Relaxed point defects in GaB4As5 (I-4)

Each is one defect in a periodic cell, named by the atoms that it adds and removes. Nearby atoms may have rearranged, and its site needn't be the most stable one. Unless it was free, the lattice is the bulk crystal's, which may come from another functional.

Be in place of one B atom (As80B63BeGa16, charge -1), relaxed in r2SCAN+rVV10:
160
Lattice="7.8106 -7.8106 -9.9172 -7.8106 -7.8106 -9.9172 7.8106 7.8106 -9.9172" pbc="T T T"
As 6.089 -6.954 -26.164
As 4.764 -10.018 -25.874
B 4.67 -6.31 -24.789
B 9.321 -4.685 -24.785
As 5.604 -4.767 -23.707
As 3.895 -7.813 -23.544
As 8.668 -6.107 -23.402
B 5.406 -8.595 -22.296
B 2.387 -7.031 -22.298
B 7.029 -5.415 -22.324
Ga 3.905 -3.903 -22.314
Ga 11.717 -3.902 -22.313
B 8.595 -2.399 -22.326
As 1.696 -8.671 -21.226
As 6.102 -6.947 -21.224
As 7.813 -3.904 -21.074
As 4.75 -10.015 -20.915
As 3.041 -5.602 -20.921
As 4.77 -2.204 -20.921
As 12.585 -2.205 -20.918
Be 1.506 -12.507 -19.834
B 3.133 -9.279 -19.823
Ga 7.801 -7.808 -19.832
B 4.686 -6.282 -19.84
B 1.507 -4.684 -19.822
B 9.319 -4.686 -19.822
B 6.308 -3.118 -19.822
B 3.129 -1.509 -19.846
B 10.946 -1.515 -19.845
Ga 0.015 0.016 -19.812
Ga 7.834 -0.009 -19.834
As 2.203 -3.043 -18.75
As 2.211 -10.786 -18.736
As 5.61 -4.753 -18.749
As 10.016 -3.046 -18.747
As 3.912 -7.783 -18.594
As 3.904 0 -18.594
As 11.72 -0.003 -18.593
As 0.857 -13.958 -18.365
As -0.862 -9.517 -18.444
As 0.856 -6.11 -18.444
As 8.669 -6.109 -18.439
As -0.86 -1.704 -18.444
As 6.954 -1.697 -18.437
Ga 3.886 -11.698 -17.37
B 0.79 -10.177 -17.351
B -0.781 -5.416 -17.365
B 7.03 -5.411 -17.365
Ga 3.903 -3.901 -17.357
B 0.781 -2.398 -17.363
B 8.591 -2.397 -17.363
B -0.786 -13.251 -17.336
B 5.413 -8.588 -17.344
B 2.392 -7.023 -17.343
B 5.409 -0.78 -17.345
B 13.224 -0.784 -17.338
B 2.389 0.749 -17.311
B 10.207 0.78 -17.344
As 1.694 -8.652 -16.251
As -1.703 -6.953 -16.272
As 6.11 -6.951 -16.269
As 9.513 -0.86 -16.266
As 6.101 0.871 -16.279
As 1.711 -0.881 -16.245
As 0.005 -11.714 -16.12
As 0 -3.904 -16.116
As 7.812 -3.905 -16.113
As 4.77 -10.017 -15.959
As 3.04 -5.603 -15.966
As 4.766 -2.205 -15.96
As 3.046 2.206 -15.966
As 10.852 2.204 -15.959
B -1.502 -10.941 -14.869
B 3.129 -9.315 -14.886
Ga -0.004 -7.8 -14.865
Ga 7.817 -7.801 -14.869
B -3.122 -6.302 -14.889
B 4.677 -6.299 -14.899
B 1.508 -4.686 -14.863
B 9.319 -4.684 -14.86
B -1.507 -3.126 -14.865
B 6.297 -3.124 -14.869
B 3.127 -1.525 -14.872
B 10.932 -1.515 -14.879
Ga -0.002 -0.003 -14.877
Ga 7.8 0.015 -14.892
B 4.681 1.515 -14.887
B 9.315 3.128 -14.867
As 2.207 -10.855 -13.792
As -2.204 -4.76 -13.789
As 5.593 -4.771 -13.807
As 2.204 -3.054 -13.777
As 10.007 -3.045 -13.776
As 5.608 3.048 -13.788
As -3.895 -7.828 -13.657
As 3.91 -7.807 -13.636
As 3.899 0.002 -13.637
As -0.856 -9.517 -13.486
As 0.86 -6.104 -13.476
As 8.678 -6.105 -13.472
As -0.865 -1.7 -13.479
As 6.937 -1.679 -13.502
As 8.669 1.704 -13.484
B -2.387 -8.597 -12.392
B 5.421 -8.586 -12.382
B -5.382 -7.055 -12.413
B 2.4 -7.029 -12.384
B -0.778 -5.412 -12.404
B 7.006 -5.4 -12.429
Ga -3.915 -3.929 -12.382
Ga 3.911 -3.911 -12.39
B 0.775 -2.396 -12.406
B 8.556 -2.38 -12.425
B 5.403 -0.776 -12.387
B 2.39 0.783 -12.388
B 7.03 2.398 -12.406
B 8.594 5.417 -12.402
As -6.105 -8.667 -11.311
As 1.717 -8.678 -11.311
As -1.668 -6.969 -11.313
As 6.121 -6.946 -11.309
As 1.69 -0.854 -11.311
As 6.104 0.861 -11.311
As -0.005 -3.901 -11.154
As 7.757 -3.883 -11.201
As 7.812 3.906 -11.156
As -4.721 -5.672 -11.032
As 3.05 -5.61 -10.997
As 4.746 -2.196 -11
As 3.043 2.206 -11.004
B -3.093 -6.328 -9.953
B 4.692 -6.308 -9.927
B 1.508 -4.683 -9.907
B -1.518 -3.123 -9.908
B 6.28 -3.12 -9.925
B 3.111 -1.501 -9.931
Ga 7.805 -0.004 -9.917
B 4.681 1.508 -9.927
B 6.303 4.681 -9.902
As -2.217 -4.768 -8.843
As 5.623 -4.777 -8.833
As 2.203 -3.043 -8.83
As 5.603 3.042 -8.83
As 3.899 0.001 -8.677
As 0.859 -6.105 -8.523
As -0.864 -1.702 -8.525
B -0.79 -5.406 -7.459
Ga 3.915 -3.92 -7.452
B 0.777 -2.395 -7.45
B 5.414 -0.783 -7.434
B 2.395 0.782 -7.424
Ga 3.905 3.904 -7.435
As 1.703 -0.863 -6.351
As -0.004 -3.903 -6.201
As 4.772 -2.217 -6.057
As 3.044 2.206 -6.041
B 3.138 -1.522 -4.983
B -1.506 -3.118 -4.944
As 2.205 -3.045 -3.876
As -0.854 -1.698 -3.562
